Relaxed crystal structures

ZrMn2Ir3 (P-3m1), relaxed in r2SCAN:
{"group": "P-3m1", "cell": {"a": 5.591, "c": 6.778}, "sites": [["Mn", "1a", 0, 0, 0], ["Mn", "3e", 0.5, 0, 0], ["Zr", "2d", "1/3", "2/3", 0.3729], ["Ir", "6i", 0.8374, 0.1626, 0.3101]]}

Zr3Mn3GaSn4 (P63/mmc), relaxed in r2SCAN:
{"group": "P6_3/mmc", "cell": {"a": 9.276, "c": 5.748}, "sites": [["Zr", "6h", 0.1464, 0.2928, 0.25], ["Mn", "6g", 0.5, 0, 0], ["Ga", "2a", 0, 0, 0], ["Sn", "2c", "1/3", "2/3", 0.25], ["Sn", "6h", 0.7896, 0.5792, 0.25]]}

ZrMn2Pd3 (P-3m1), relaxed in r2SCAN:
{"group": "P-3m1", "cell": {"a": 5.639, "c": 6.893}, "sites": [["Mn", "1a", 0, 0, 0], ["Mn", "3e", 0.5, 0, 0], ["Zr", "2d", "1/3", "2/3", 0.3605], ["Pd", "6i", 0.8355, 0.1645, 0.3169]]}

Zr4MnSi (P4/mcc), relaxed in r2SCAN:
{"group": "P4/mcc", "cell": {"a": 6.726, "c": 5.28}, "sites": [["Zr", "8m", 0.1609, 0.6534, 0], ["Mn", "2a", 0, 0, 0.25], ["Si", "2c", 0.5, 0.5, 0.25]]}

ZrMnB4 (P6/mmm), relaxed in r2SCAN:
{"group": "P6/mmm", "cell": {"a": 3.093, "c": 6.546}, "sites": [["Zr", "1a", 0, 0, 0], ["Mn", "1b", 0, 0, 0.5], ["B", "4h", "1/3", "2/3", 0.2719]]}

ZrMnAs2 (P-3m1), relaxed in r2SCAN:
{"group": "P-3m1", "cell": {"a": 3.888, "c": 13.489}, "sites": [["Zr", "1a", 0, 0, 0], ["Zr", "1b", 0, 0, 0.5], ["As", "2d", "1/3", "2/3", 0.1197], ["As", "2d", "1/3", "2/3", 0.6155], ["Mn", "2d", "1/3", "2/3", 0.7955]]}

ZrMnBe2B2 (P-3m1), relaxed in r2SCAN:
{"group": "P-3m1", "cell": {"a": 3.351, "c": 6.06}, "sites": [["Zr", "1a", 0, 0, 0], ["Mn", "1b", 0, 0, 0.5], ["B", "2d", "1/3", "2/3", 0.2875], ["Be", "2d", "1/3", "2/3", 0.6994]]}

ZrMn2Ru3 (P-3m1), relaxed in r2SCAN:
{"group": "P-3m1", "cell": {"a": 5.557, "c": 6.742}, "sites": [["Mn", "1a", 0, 0, 0], ["Mn", "3e", 0.5, 0, 0], ["Zr", "2d", "1/3", "2/3", 0.3724], ["Ru", "6i", 0.8399, 0.1601, 0.3137]]}

Zr2Mn3Ge (P63/mmc), relaxed in r2SCAN:
{"group": "P6_3/mmc", "cell": {"a": 5.292, "c": 8.311}, "sites": [["Zr", "4f", "1/3", "2/3", 0.0552], ["Ge", "2a", 0, 0, 0], ["Mn", "6h", 0.8291, 0.6582, 0.25]]}
